Relaxed structures from a DFT study of these cases:
- MoO2Cl2 adsorbed on a full inhibitor layer of butanoic acid (bound by nPrCOOH + OH* → C4H7O2* + H2O; 3.4 per nm²) on amorphous SiO2 with 4.1 OH per nm²
- the reaction O-H* + MoO2Cl2 → O-MoO2Cl* + HCl at a full inhibitor layer of butanoic acid (bound by nPrCOOH + OH* → C4H7O2* + H2O; 3.4 per nm²) on amorphous SiO2 with 4.1 OH per nm²
- the reaction [C4H7O2]* + MoO2Cl2 → Cl* + [C4H7O2]MoO2Cl at a full inhibitor layer of butanoic acid (bound by nPrCOOH + OH* → C4H7O2* + H2O; 3.4 per nm²) on amorphous SiO2 with 4.1 OH per nm²
- MoO2Cl2 adsorbed on a full inhibitor layer of butanoic acid (bound by nPrCOOH + OH* → C4H7O2* + H2O; 3.4 per nm²), less one molecule per cell, on amorphous SiO2 with 4.1 OH per nm²
- the reaction O-H* + MoO2Cl2 → O-MoO2Cl* + HCl at a full inhibitor layer of butanoic acid (bound by nPrCOOH + OH* → C4H7O2* + H2O; 3.4 per nm²), less one molecule per cell, on amorphous SiO2 with 4.1 OH per nm²
- the reaction [C4H7O2]* + MoO2Cl2 → Cl* + [C4H7O2]MoO2Cl at a full inhibitor layer of butanoic acid (bound by nPrCOOH + OH* → C4H7O2* + H2O; 3.4 per nm²), less one molecule per cell, on amorphous SiO2 with 4.1 OH per nm²

They can include metastable forms and reference structures, such as a clean host or a free molecule. Learned potentials proposed many of the starting structures, and made any amorphous part.

A slab (C20Cl2H42MoO67Si29), relaxed in r2SCAN+rVV10 with the first 34 atoms held:
161
Lattice="12.0481 0 0 -0.1842 12.0409 0 0 0 30" pbc="T T F"
H 6.495 8.504 6
H 1.397 2.37 6.221
H 5.891 4.253 6.189
H 11.44 11.547 6.235
O 0.269 11.591 6.618
O 0.771 2.226 6.933
O 8.161 3.645 7.092
H 10.633 4.226 7.212
Si 6.606 3.958 7.436
Si 6.571 8.685 7.449
Si 0.771 0.764 7.654
O 7.192 10.182 7.744
H 2.94 4.14 7.884
Si 9.444 3.98 8.027
O 5.941 2.668 8.148
O 7.549 7.546 8.092
O 5.076 8.57 8.086
O 2.237 0.405 8.21
O 6.488 5.182 8.481
O 9.145 0.083 8.704
O 11.695 0.874 8.784
O 9.067 5.368 8.81
O 3.884 10.753 8.875
O 9.703 2.679 8.951
Si 7.654 6.183 8.968
Si 7.948 10.878 9.001
Si 3.326 0.06 9.346
Si 10.2 1.178 9.301
Si 4.285 9.267 9.312
O 8.806 9.659 9.647
O 2.968 8.441 9.835
O 6.863 11.426 10.101
O 5.329 9.28 10.562
O 2.308 11.819 10.685
Si 3.006 4.295 9.331
O 3.009 5.89 9.472
O 4.473 1.163 9.657
Si 5.355 2.516 9.657
O 4.375 3.744 9.991
O 1.797 3.591 10.151
O 7.303 6.457 10.517
Si 2.847 7.025 10.578
O 6.54 2.637 10.767
O 10.33 1.094 10.906
Si 9.203 9.48 11.215
O 1.397 6.799 11.276
O 10.685 10.002 11.492
O 11.731 3.268 11.556
O 4.128 7.036 11.589
Si 1.298 3.308 11.67
O 9.015 7.964 11.724
Si 7.101 11.475 11.715
O 9.044 3.168 11.761
Si 10.455 2.357 11.927
Si 7.678 7.084 11.948
Si 4.975 8.401 11.926
Si 7.602 2.449 11.969
Si 1.989 0.286 12.133
O 7.906 0.869 12.076
O 8.18 10.359 12.092
O 1.966 1.924 12.221
O 0.296 11.821 12.28
O 6.41 7.938 12.524
O 1.694 4.583 12.63
Si 1.156 6.123 12.735
O 5.871 11.252 12.748
Si 11.415 10.627 12.794
O 4.005 9.237 12.905
O 8.024 5.925 13.01
O 2.746 11.584 13.218
O 11.691 6.131 13.34
O 10.732 1.825 13.421
O 7.062 2.85 13.448
O 0.234 9.38 13.353
O 1.917 7.184 13.72
H 5.926 4.924 13.776
O 10.326 11.257 13.843
H 3.92 3.717 13.879
Si 3.343 10.279 13.966
H 4.74 6.091 14.326
Si 1.133 8.485 14.355
Si 5.877 11.375 14.389
Si 10.245 0.703 14.463
Si 8.556 5.705 14.511
O 9.145 4.223 14.638
C 5.275 5.171 14.611
O 6.126 0.88 14.793
O 8.708 1.068 14.817
Si 7.341 1.933 14.772
C 4.261 4.052 14.863
Si 11.291 6.492 14.893
O 9.701 6.783 14.929
O 2.282 9.471 14.897
O 7.142 10.479 14.952
O 4.507 10.772 14.955
O 0.915 0.112 15.144
H 4.762 3.197 15.322
H 2.605 5.365 15.324
O 0.07 7.811 15.391
H 9.379 3.901 15.545
O 7.333 6.027 15.584
H 2.306 3.657 15.678
C 3.058 4.446 15.705
O 11.661 5.195 15.798
C 6.097 5.576 15.788
H 9.432 9.782 15.796
O 10.988 0.798 15.936
C 0.238 0.429 16.095
H 3.015 1.217 16.117
O 7.171 2.826 16.132
C 7.543 10.596 16.255
H 8.31 8.65 16.479
C 8.677 9.679 16.583
H 3.335 4.616 16.746
O 5.647 5.596 16.924
C 0.159 4.824 17.003
O 7.023 11.374 17.013
O 9.151 3.271 17.086
C 3.137 1.051 17.189
C 8.001 2.921 17.213
Cl 4.919 8.383 17.196
H 2.125 11.101 17.199
O 0.256 3.658 17.251
H 1.331 6.547 17.338
H 4.162 0.714 17.354
C 0.684 0.431 17.52
H 11.257 9.214 17.523
C 2.14 0.017 17.702
H 3.001 2.009 17.698
H 0.487 1.432 17.916
C 0.598 5.947 17.891
H 11.791 6.615 18.04
C 9.254 9.936 17.966
H 9.53 10.991 18.039
H -0.181 11.802 18.059
H 10.172 7.997 18.195
C 10.457 9.051 18.249
H 6.801 1.646 18.355
C 7.317 2.603 18.497
H 6.523 3.353 18.607
Cl 8.021 6.137 18.737
H 8.477 9.773 18.717
H 9.819 1.382 18.786
Mo 5.897 7.014 18.772
H 2.127 11.886 18.768
H 2.055 4.873 19.037
C 1.168 5.484 19.221
H 10.858 9.234 19.247
O 4.812 5.967 19.51
H 2.239 7.327 19.624
H 8.609 0.434 19.663
C 9.182 1.364 19.674
C 8.252 2.571 19.697
H 8.834 3.495 19.724
H 0.442 4.834 19.715
O 6.174 8.202 19.927
C 1.521 6.665 20.114
H 0.633 7.253 20.358
H 9.831 1.354 20.551
H 7.641 2.556 20.602
H 1.971 6.331 21.049

A slab (C20Cl2H42MoO67Si29), relaxed in r2SCAN+rVV10 with the first 34 atoms held:
161
Lattice="12.0481 0 0 -0.1842 12.0409 0 0 0 30" pbc="T T F"
H 6.495 8.504 6
H 1.397 2.37 6.221
H 5.891 4.253 6.189
H 11.44 11.547 6.235
O 0.269 11.591 6.618
O 0.771 2.226 6.933
O 8.161 3.645 7.092
H 10.633 4.226 7.212
Si 6.606 3.958 7.436
Si 6.571 8.685 7.449
Si 0.771 0.764 7.654
O 7.192 10.182 7.744
H 2.94 4.14 7.884
Si 9.444 3.98 8.027
O 5.941 2.668 8.148
O 7.549 7.546 8.092
O 5.076 8.57 8.086
O 2.237 0.405 8.21
O 6.488 5.182 8.481
O 9.145 0.083 8.704
O 11.695 0.874 8.784
O 9.067 5.368 8.81
O 3.884 10.753 8.875
O 9.703 2.679 8.951
Si 7.654 6.183 8.968
Si 7.948 10.878 9.001
Si 3.326 0.06 9.346
Si 10.2 1.178 9.301
Si 4.285 9.267 9.312
O 8.806 9.659 9.647
O 2.968 8.441 9.835
O 6.863 11.426 10.101
O 5.329 9.28 10.562
O 2.308 11.819 10.685
Si 3.012 4.304 9.325
O 3.02 5.898 9.459
O 4.466 1.163 9.66
Si 5.353 2.516 9.657
O 4.372 3.743 9.989
O 1.79 3.613 10.137
O 7.314 6.461 10.517
Si 2.856 7.024 10.573
O 6.528 2.62 10.772
O 10.334 1.107 10.907
Si 9.186 9.482 11.222
O 1.403 6.802 11.264
O 11.717 3.291 11.53
O 10.654 10.057 11.507
O 4.132 7.029 11.584
Si 1.284 3.332 11.65
O 9.016 7.968 11.74
Si 7.096 11.487 11.716
O 9.016 3.187 11.753
Si 10.433 2.392 11.902
Si 4.982 8.39 11.92
Si 7.582 2.451 11.985
Si 7.683 7.064 11.964
Si 1.997 0.298 12.125
O 7.921 0.874 12.081
O 8.158 10.356 12.096
O 1.952 1.937 12.191
O 0.307 11.848 12.368
O 6.414 7.934 12.522
O 1.669 4.592 12.63
Si 1.145 6.14 12.724
O 5.86 11.285 12.745
Si 11.381 10.654 12.819
O 3.986 9.25 12.86
O 8.035 5.891 13.003
O 11.663 6.142 13.289
O 2.733 11.624 13.255
O 10.711 1.887 13.406
O 0.178 9.394 13.369
O 7.032 2.842 13.457
O 1.878 7.205 13.721
Si 3.347 10.274 13.942
O 10.334 11.337 13.879
H 3.472 2.954 14.263
Si 1.087 8.501 14.369
Si 5.893 11.353 14.391
Si 10.223 0.788 14.468
H 1.195 1.635 14.51
Si 8.483 5.674 14.539
O 9.077 4.185 14.732
Si 7.299 1.977 14.816
Si 11.25 6.496 14.834
O 6.155 0.837 14.862
O 8.704 1.136 14.876
O 9.664 6.739 14.932
O 2.255 9.498 14.86
O 7.205 10.477 14.889
O 4.521 10.726 14.935
H 2.843 4.324 15.175
H 0.542 3.048 15.258
C 3.312 3.34 15.272
O 7.115 6.035 15.39
O 0.022 7.793 15.377
C 1.092 2.128 15.483
H 9.516 4.016 15.593
H 4.883 7.187 15.596
H 4.289 3.47 15.74
O 11.729 5.209 15.722
H 9.412 9.8 15.684
O 11.063 0.925 15.875
C 2.46 2.393 16.103
O 7.037 2.923 16.1
H 2.98 1.44 16.233
C 7.476 10.493 16.231
C 0.231 1.24 16.322
O -0.045 10.37 16.429
C 8.837 9.991 16.587
C 7.034 5.835 16.731
C 4.921 7.291 16.684
H 2.925 6.497 16.947
H 8.395 7.918 16.886
H 5.458 8.221 16.895
H 2.996 8.264 16.898
C 11.415 4.757 16.971
O 6.663 10.92 17.015
H 2.327 2.791 17.113
O 10.575 3.898 17.088
H 5.108 5.181 17.114
H 9.32 10.809 17.136
C 3.509 7.371 17.25
C 5.674 6.106 17.285
O 0.61 0.794 17.389
C 6.807 2.61 17.432
O 7.992 5.45 17.36
C 8.816 8.734 17.47
H 7.885 0.837 17.622
H 9.862 8.458 17.645
H 8.864 2.286 17.78
O 5.797 2.987 17.948
H 1.208 4.891 17.909
H 0.348 6.404 17.858
Mo 0.502 10.508 18.019
C 7.912 1.834 18.076
C 0.213 5.335 18.056
Cl 2.698 11.06 18.127
H 3.516 7.407 18.342
H 5.778 6.2 18.367
O 0.58 8.909 18.54
H 7.026 9.07 18.659
C 8.087 8.864 18.798
H 9.703 5.75 19.068
H 8.185 7.935 19.363
H 8.501 9.675 19.401
C 11.734 5.086 19.461
Cl 10.983 11.288 19.48
C 7.782 1.735 19.588
H 11.494 4.026 19.572
H 10.777 7.01 19.7
H 6.769 1.414 19.838
C 10.517 5.95 19.767
H 8.459 0.95 19.936
H 7.464 3.853 19.932
H 9.144 3.343 20.068
H 0.489 5.306 20.169
C 8.114 3.049 20.281
H 10.143 5.76 20.774
H 8.002 2.966 21.363

A slab (C20Cl2H42MoO67Si29), relaxed in r2SCAN+rVV10 with the first 34 atoms held:
161
Lattice="12.0481 0 0 -0.1842 12.0409 0 0 0 30" pbc="T T F"
H 6.495 8.504 6
H 1.397 2.37 6.221
H 5.891 4.253 6.189
H 11.44 11.547 6.235
O 0.269 11.591 6.618
O 0.771 2.226 6.933
O 8.161 3.645 7.092
H 10.633 4.226 7.212
Si 6.606 3.958 7.436
Si 6.571 8.685 7.449
Si 0.771 0.764 7.654
O 7.192 10.182 7.744
H 2.94 4.14 7.884
Si 9.444 3.98 8.027
O 5.941 2.668 8.148
O 7.549 7.546 8.092
O 5.076 8.57 8.086
O 2.237 0.405 8.21
O 6.488 5.182 8.481
O 9.145 0.083 8.704
O 11.695 0.874 8.784
O 9.067 5.368 8.81
O 3.884 10.753 8.875
O 9.703 2.679 8.951
Si 7.654 6.183 8.968
Si 7.948 10.878 9.001
Si 3.326 0.06 9.346
Si 10.2 1.178 9.301
Si 4.285 9.267 9.312
O 8.806 9.659 9.647
O 2.968 8.441 9.835
O 6.863 11.426 10.101
O 5.329 9.28 10.562
O 2.308 11.819 10.685
Si 3.012 4.299 9.332
O 3.012 5.895 9.473
O 4.474 1.163 9.659
Si 5.359 2.516 9.661
O 4.382 3.748 9.99
O 1.804 3.593 10.153
O 7.291 6.461 10.513
Si 2.839 7.025 10.584
O 6.542 2.63 10.779
O 10.343 1.098 10.906
Si 9.197 9.469 11.215
O 1.406 6.773 11.304
O 10.68 9.996 11.486
O 11.748 3.272 11.572
O 4.127 7.048 11.589
Si 1.318 3.314 11.678
O 9.006 7.952 11.728
Si 7.109 11.476 11.714
O 9.058 3.17 11.757
Si 10.47 2.359 11.927
Si 7.658 7.08 11.948
Si 4.97 8.41 11.924
Si 7.62 2.443 11.97
Si 1.997 0.293 12.131
O 7.936 0.863 12.063
O 8.177 10.351 12.094
O 1.982 1.926 12.221
O 0.298 11.835 12.269
O 6.408 7.96 12.522
O 1.727 4.573 12.646
Si 1.195 6.111 12.786
Si 11.434 10.622 12.771
O 5.883 11.28 12.759
O 4.016 9.253 12.912
O 7.944 5.908 13.013
O 2.759 11.597 13.216
O 0.284 9.393 13.304
O 10.74 1.818 13.423
H 4.169 5.293 13.377
O 11.725 6.098 13.386
O 7.108 2.82 13.464
H 5.805 4.757 13.639
O 1.947 7.227 13.711
O 10.363 11.237 13.853
Si 3.351 10.294 13.97
H 4.257 2.88 14.083
C 4.862 4.954 14.147
Si 1.15 8.505 14.343
Si 5.895 11.372 14.4
Si 10.273 0.684 14.459
Si 8.533 5.713 14.495
O 9.21 4.264 14.61
H 5.262 7.038 14.567
O 8.741 1.031 14.835
Si 7.381 1.913 14.788
C 4.322 3.694 14.807
O 9.646 6.867 14.799
O 6.167 0.862 14.852
Si 11.232 6.575 14.873
O 2.284 9.5 14.905
O 7.141 10.438 14.946
O 4.519 10.776 14.965
O 0.977 0.154 15.124
C 5.033 6.124 15.127
H 3.327 3.872 15.213
O 0.037 7.878 15.357
H 9.417 3.946 15.522
H 4.954 3.359 15.633
O 1.502 5.156 15.639
O 7.393 5.927 15.652
H 4.107 6.283 15.675
O 11.035 0.777 15.932
H 9.373 9.52 15.881
O 11.373 5.413 16.043
C 0.273 0.361 16.082
O 7.266 2.822 16.141
C 6.142 5.95 16.113
H 8.078 8.422 16.209
C 0.536 4.865 16.307
C 7.518 10.441 16.261
H 2.967 1.287 16.352
C 8.515 9.367 16.548
H 2.169 10.959 17.043
O 9.252 3.256 17.075
O 7.067 11.228 17.054
C 8.103 2.892 17.206
H 11.818 3.154 17.252
O 6.005 5.872 17.323
H 4.141 0.568 17.445
C 3.108 0.912 17.367
C 0.673 0.16 17.512
C 0.507 3.935 17.468
H 1.498 3.492 17.564
H 10.796 8.209 17.677
C 1.955 11.818 17.682
Cl 3.81 7.882 17.858
H 11.869 11.423 17.905
H 9.401 7.16 17.955
C 8.931 9.278 18.007
H 0.413 1.064 18.073
H 2.981 1.748 18.059
O 3.738 4.527 18.095
C 9.871 8.103 18.25
H 6.867 1.62 18.315
H 9.403 10.218 18.308
C 7.436 2.539 18.489
H 9.867 1.18 18.636
H 8.035 9.177 18.625
H 6.689 3.324 18.657
H 11.116 5.002 18.661
H 2.101 11.484 18.713
C 0.097 4.649 18.763
H 0.729 5.529 18.913
Mo 4.223 5.901 18.935
H 10.14 8.023 19.304
H 8.634 0.255 19.49
C 9.258 1.149 19.543
C 8.394 2.4 19.662
H 9.019 3.295 19.725
H 11.65 2.83 19.83
C 0.228 3.718 19.958
H 1.263 3.39 20.084
O 3.057 6.05 20.135
Cl 6.051 5.543 20.257
H 9.928 1.047 20.398
H 7.805 2.361 20.581
H 11.972 4.214 20.88

A slab (C20H42O65Si29), relaxed in r2SCAN+rVV10 with the first 34 atoms held:
156
Lattice="12.0481 0 0 -0.1842 12.0409 0 0 0 30" pbc="T T F"
H 6.495 8.504 6
H 1.397 2.37 6.221
H 5.891 4.253 6.189
H 11.44 11.547 6.235
O 0.269 11.591 6.618
O 0.771 2.226 6.933
O 8.161 3.645 7.092
H 10.633 4.226 7.212
Si 6.606 3.958 7.436
Si 6.571 8.685 7.449
Si 0.771 0.764 7.654
O 7.192 10.182 7.744
H 2.94 4.14 7.884
Si 9.444 3.98 8.027
O 5.941 2.668 8.148
O 7.549 7.546 8.092
O 5.076 8.57 8.086
O 2.237 0.405 8.21
O 6.488 5.182 8.481
O 9.145 0.083 8.704
O 11.695 0.874 8.784
O 9.067 5.368 8.81
O 3.884 10.753 8.875
O 9.703 2.679 8.951
Si 7.654 6.183 8.968
Si 7.948 10.878 9.001
Si 3.326 0.06 9.346
Si 10.2 1.178 9.301
Si 4.285 9.267 9.312
O 8.806 9.659 9.647
O 2.968 8.441 9.835
O 6.863 11.426 10.101
O 5.329 9.28 10.562
O 2.308 11.819 10.685
Si 3.01 4.298 9.331
O 3.01 5.894 9.467
O 4.473 1.164 9.66
Si 5.359 2.517 9.661
O 4.38 3.748 9.991
O 1.803 3.591 10.151
O 7.296 6.459 10.515
Si 2.842 7.023 10.579
O 6.54 2.634 10.78
O 10.341 1.099 10.907
Si 9.195 9.467 11.215
O 1.407 6.771 11.297
O 10.68 9.991 11.483
O 11.747 3.272 11.572
O 4.129 7.043 11.582
Si 1.317 3.312 11.675
O 9.002 7.953 11.732
Si 7.11 11.479 11.712
O 9.055 3.172 11.764
Si 10.467 2.362 11.927
Si 4.971 8.404 11.922
Si 7.614 2.449 11.975
Si 7.657 7.074 11.955
Si 1.997 0.292 12.13
O 7.927 0.868 12.068
O 8.183 10.358 12.094
O 1.98 1.924 12.22
O 0.298 11.833 12.269
O 6.406 7.958 12.523
O 1.729 4.57 12.641
Si 1.199 6.108 12.777
Si 11.434 10.619 12.765
O 5.88 11.274 12.752
O 4.01 9.249 12.903
O 7.944 5.91 13.024
O 2.759 11.597 13.217
O 0.286 9.391 13.3
O 10.741 1.821 13.424
O 11.732 6.092 13.382
O 7.101 2.827 13.469
H 4.053 5.4 13.509
H 5.703 4.857 13.643
O 1.951 7.222 13.703
O 10.364 11.235 13.849
H 4.217 2.928 14
Si 3.353 10.29 13.962
C 4.784 5.005 14.214
Si 1.156 8.501 14.332
Si 5.896 11.368 14.391
Si 10.268 0.682 14.451
Si 8.513 5.748 14.526
O 9.18 4.288 14.64
O 6.165 0.856 14.844
O 8.737 1.027 14.827
Si 7.377 1.912 14.786
C 4.288 3.685 14.784
O 9.657 6.89 14.786
H 5.219 7.045 14.795
Si 11.233 6.578 14.861
O 2.288 9.495 14.901
O 7.148 10.44 14.932
O 4.522 10.768 14.959
O 0.976 0.154 15.125
H 3.299 3.809 15.224
C 5.011 6.089 15.283
O 0.052 7.871 15.353
H 9.392 3.976 15.548
H 4.949 3.301 15.563
O 1.498 5.129 15.665
O 7.399 6.053 15.666
H 9.403 9.564 15.822
O 11.029 0.77 15.928
H 4.117 6.186 15.9
O 11.366 5.416 16.037
C 0.266 0.359 16.078
O 7.258 2.795 16.151
C 6.161 5.758 16.183
H 8.14 8.443 16.196
C 7.539 10.448 16.24
H 2.965 1.27 16.344
C 0.513 4.848 16.308
C 8.567 9.4 16.512
H 2.154 10.949 17.039
O 7.074 11.217 17.044
O 9.228 3.247 17.11
C 8.078 2.879 17.223
H 11.771 3.113 17.185
O 6.084 5.307 17.291
H 4.137 0.541 17.431
C 3.107 0.894 17.358
C 0.447 3.891 17.449
C 0.665 0.157 17.51
H 1.434 3.442 17.563
H 10.889 8.287 17.609
C 1.945 11.809 17.678
H 9.512 7.23 17.921
H 11.86 11.423 17.904
C 9.02 9.34 17.961
H 0.409 1.063 18.069
H 2.99 1.729 18.054
C 9.978 8.179 18.201
H 9.489 10.29 18.235
H 6.783 1.643 18.316
C 7.4 2.527 18.503
H 9.764 1.046 18.583
H 11.022 4.946 18.602
H 8.141 9.242 18.602
H 6.704 3.354 18.688
C -0.014 4.562 18.748
H 2.091 11.476 18.71
H 0.631 5.42 18.962
H 10.265 8.114 19.252
H 8.502 0.159 19.431
C 9.167 1.022 19.499
C 8.363 2.307 19.66
H 11.409 2.73 19.713
H 9.032 3.168 19.739
C 0.017 3.581 19.91
H 1.027 3.198 20.076
H 9.845 0.867 20.341
H 7.786 2.269 20.587
H 11.731 4.053 20.835

A slab (C20H42O65Si29), relaxed in r2SCAN+rVV10 with the first 34 atoms held:
156
Lattice="12.0481 0 0 -0.1842 12.0409 0 0 0 30" pbc="T T F"
H 6.495 8.504 6
H 1.397 2.37 6.221
H 5.891 4.253 6.189
H 11.44 11.547 6.235
O 0.269 11.591 6.618
O 0.771 2.226 6.933
O 8.161 3.645 7.092
H 10.633 4.226 7.212
Si 6.606 3.958 7.436
Si 6.571 8.685 7.449
Si 0.771 0.764 7.654
O 7.192 10.182 7.744
H 2.94 4.14 7.884
Si 9.444 3.98 8.027
O 5.941 2.668 8.148
O 7.549 7.546 8.092
O 5.076 8.57 8.086
O 2.237 0.405 8.21
O 6.488 5.182 8.481
O 9.145 0.083 8.704
O 11.695 0.874 8.784
O 9.067 5.368 8.81
O 3.884 10.753 8.875
O 9.703 2.679 8.951
Si 7.654 6.183 8.968
Si 7.948 10.878 9.001
Si 3.326 0.06 9.346
Si 10.2 1.178 9.301
Si 4.285 9.267 9.312
O 8.806 9.659 9.647
O 2.968 8.441 9.835
O 6.863 11.426 10.101
O 5.329 9.28 10.562
O 2.308 11.819 10.685
Si 3.002 4.295 9.329
O 3.009 5.891 9.465
O 4.473 1.162 9.657
Si 5.352 2.517 9.656
O 4.369 3.743 9.99
O 1.79 3.594 10.146
O 7.312 6.456 10.521
Si 2.852 7.023 10.573
O 6.535 2.643 10.766
O 10.328 1.093 10.906
Si 9.202 9.48 11.214
O 1.404 6.802 11.275
O 10.686 10.001 11.486
O 11.729 3.266 11.557
O 4.134 7.031 11.582
Si 1.296 3.306 11.666
O 9.016 7.967 11.731
Si 7.102 11.478 11.713
O 9.039 3.172 11.751
Si 10.448 2.361 11.923
Si 4.979 8.395 11.922
Si 7.597 2.457 11.967
Si 7.683 7.078 11.958
Si 1.996 0.288 12.136
O 7.898 0.875 12.073
O 8.19 10.37 12.093
O 1.971 1.924 12.209
O 0.306 11.814 12.292
O 6.414 7.942 12.521
O 1.695 4.581 12.625
Si 1.164 6.12 12.729
O 5.871 11.247 12.744
Si 11.421 10.617 12.786
O 4.003 9.225 12.905
O 8.023 5.93 13.028
O 2.749 11.579 13.222
O 11.697 6.137 13.325
O 0.236 9.368 13.348
O 10.718 1.824 13.415
O 7.061 2.852 13.449
O 1.926 7.178 13.721
H 3.936 3.854 13.773
H 5.887 5.136 13.785
O 10.36 11.25 13.862
Si 3.347 10.272 13.962
Si 1.136 8.475 14.35
Si 5.881 11.369 14.383
Si 10.245 0.701 14.458
Si 8.547 5.687 14.536
H 4.688 6.2 14.484
O 9.181 4.211 14.602
C 5.249 5.271 14.656
O 6.125 0.871 14.793
O 8.701 1.042 14.801
Si 7.343 1.924 14.762
C 4.275 4.098 14.783
Si 11.292 6.481 14.878
O 9.708 6.769 14.934
O 2.273 9.477 14.896
O 7.149 10.47 14.939
O 4.516 10.751 14.956
O 0.987 0.608 15.118
H 4.806 3.217 15.15
H 2.552 5.267 15.359
O 0.076 7.797 15.389
H 9.409 3.887 15.505
H 2.361 3.527 15.599
O 7.372 5.961 15.641
C 3.068 4.354 15.67
O 11.677 5.173 15.768
H 9.416 9.688 15.776
O 10.963 0.795 15.942
C 6.096 5.512 15.876
C 0.26 0.669 16.081
O 7.182 2.808 16.125
C 7.55 10.556 16.241
H 8.244 8.586 16.43
C 8.651 9.597 16.556
H 3.363 4.474 16.713
C 0.181 4.774 16.952
O 5.729 5.387 17.01
O 7.044 11.329 17.015
O 9.146 3.308 17.083
H 2.537 12.036 17.104
C 7.994 2.954 17.201
O 0.256 3.603 17.19
H 2.479 1.722 17.267
H 1.397 6.464 17.288
C 0.692 0.58 17.508
H 11.121 8.814 17.557
C 2.192 0.754 17.687
C 0.664 5.874 17.849
C 9.226 9.793 17.949
H 0.176 11.639 17.876
H 11.878 6.559 18.032
H 9.639 10.804 18.025
H 0.129 1.324 18.075
H 9.875 7.747 18.208
C 10.293 8.757 18.267
H 6.698 1.785 18.362
C 7.295 2.694 18.492
H 6.576 3.517 18.6
H 9.712 1.322 18.708
H 8.415 9.741 18.679
H 2.067 4.668 18.924
C 2.597 0.679 19.151
C 1.259 5.368 19.152
H 3.672 0.817 19.271
H 10.696 8.895 19.272
H 2.561 7.069 19.488
H 8.474 0.434 19.597
C 9.1 1.329 19.613
H 2.151 11.752 19.586
H 2.091 1.453 19.735
C 8.242 2.587 19.678
H 8.878 3.476 19.709
H 0.503 4.793 19.692
C 1.778 6.514 20.01
H 0.979 7.217 20.254
H 9.771 1.262 20.472
H 7.648 2.588 20.595
H 2.198 6.147 20.947

A slab (C20H42O65Si29), relaxed in r2SCAN+rVV10 with the first 34 atoms held:
156
Lattice="12.0481 0 0 -0.1842 12.0409 0 0 0 30" pbc="T T F"
H 6.495 8.504 6
H 1.397 2.37 6.221
H 5.891 4.253 6.189
H 11.44 11.547 6.235
O 0.269 11.591 6.618
O 0.771 2.226 6.933
O 8.161 3.645 7.092
H 10.633 4.226 7.212
Si 6.606 3.958 7.436
Si 6.571 8.685 7.449
Si 0.771 0.764 7.654
O 7.192 10.182 7.744
H 2.94 4.14 7.884
Si 9.444 3.98 8.027
O 5.941 2.668 8.148
O 7.549 7.546 8.092
O 5.076 8.57 8.086
O 2.237 0.405 8.21
O 6.488 5.182 8.481
O 9.145 0.083 8.704
O 11.695 0.874 8.784
O 9.067 5.368 8.81
O 3.884 10.753 8.875
O 9.703 2.679 8.951
Si 7.654 6.183 8.968
Si 7.948 10.878 9.001
Si 3.326 0.06 9.346
Si 10.2 1.178 9.301
Si 4.285 9.267 9.312
O 8.806 9.659 9.647
O 2.968 8.441 9.835
O 6.863 11.426 10.101
O 5.329 9.28 10.562
O 2.308 11.819 10.685
Si 3.009 4.297 9.326
O 3.036 5.894 9.446
O 4.475 1.16 9.655
Si 5.357 2.515 9.663
O 4.368 3.738 9.994
O 1.784 3.617 10.141
O 7.306 6.452 10.519
Si 2.861 7.018 10.558
O 6.52 2.637 10.798
O 10.317 1.095 10.908
O 1.4 6.788 11.232
Si 9.197 9.479 11.214
O 11.716 3.267 11.542
O 10.679 10.007 11.486
O 4.131 7.026 11.58
Si 1.285 3.312 11.656
O 9.006 7.966 11.73
Si 7.098 11.475 11.714
O 9.021 3.178 11.766
Si 10.433 2.369 11.914
Si 4.966 8.398 11.922
Si 7.583 2.452 12.005
Si 7.666 7.081 11.952
Si 1.995 0.294 12.134
O 7.891 0.87 12.09
O 8.191 10.372 12.094
O 1.962 1.931 12.192
O 0.301 11.825 12.283
O 6.401 7.945 12.52
O 1.663 4.588 12.623
Si 1.146 6.132 12.691
O 5.866 11.223 12.737
Si 11.415 10.63 12.779
O 3.971 9.231 12.878
O 7.998 5.935 13.034
O 2.74 11.585 13.227
O 11.662 6.167 13.257
O 0.221 9.38 13.347
O 10.688 1.863 13.422
O 7.087 2.839 13.503
O 1.9 7.191 13.681
H 3.761 3.35 13.887
H 5.393 5.253 13.882
O 10.37 11.278 13.864
Si 3.342 10.267 13.956
Si 1.132 8.483 14.337
Si 5.885 11.323 14.38
Si 10.24 0.723 14.459
Si 8.402 5.912 14.598
O 6.139 0.82 14.8
O 8.709 1.04 14.849
Si 7.325 1.904 14.823
Si 11.264 6.521 14.8
O 9.703 6.851 14.912
O 2.255 9.49 14.889
O 7.162 10.422 14.911
O 4.512 10.73 14.948
O 1.019 0.771 15.01
C 3.567 3.467 14.956
O 8.808 4.403 14.981
C 5.332 5.231 14.979
H 3.219 5.615 15.027
H 2.512 3.232 15.112
H 6.026 4.454 15.298
C 3.92 4.876 15.42
O 0.07 7.794 15.366
H 4.161 2.722 15.489
C 5.852 6.547 15.472
O 7.229 6.642 15.475
O 11.761 5.215 15.666
H 9.403 9.643 15.738
O 11.022 0.829 15.923
H 9.243 4.318 15.855
O 5.203 7.473 15.863
C 0.326 0.697 15.995
O 7.158 2.733 16.207
C 7.524 10.482 16.223
H 3.864 4.938 16.512
H 8.27 8.558 16.487
C 8.667 9.578 16.545
H 2.571 11.806 16.731
C 11.486 4.7 16.88
O 6.955 11.203 17.006
H 1.251 3.682 17.113
H 2.726 1.436 17.223
O 10.353 4.463 17.237
C 0.827 0.435 17.382
C 6.717 2.279 17.439
C 2.345 0.443 17.483
H 11.21 8.95 17.497
H 1.291 5.329 17.647
O 5.555 2.295 17.718
C 0.67 4.427 17.677
H 0.23 11.502 17.682
H 8.512 1.229 17.767
C 9.28 9.855 17.908
H 9.657 10.884 17.927
H 0.359 1.155 18.063
H 10.04 7.849 18.218
C 10.404 8.881 18.23
C 7.855 1.899 18.333
H 8.445 2.81 18.496
H 8.499 9.804 18.67
C 2.837 0.038 18.864
H 3.925 0.095 18.912
H 11.839 3.065 19.08
C 0.411 3.966 19.101
H 2.354 11.054 19.101
H 10.826 9.072 19.219
H 2.34 2.99 19.309
H 6.843 0.367 19.415
H 2.431 0.69 19.642
C 7.42 1.266 19.642
H 11.865 4.722 19.621
C 1.714 3.709 19.844
H 2.294 4.629 19.949
H 9.282 0.219 20.007
H 6.746 1.948 20.167
C 8.616 0.919 20.517
H 9.197 1.811 20.764
H 1.529 3.315 20.844
H 8.303 0.456 21.454
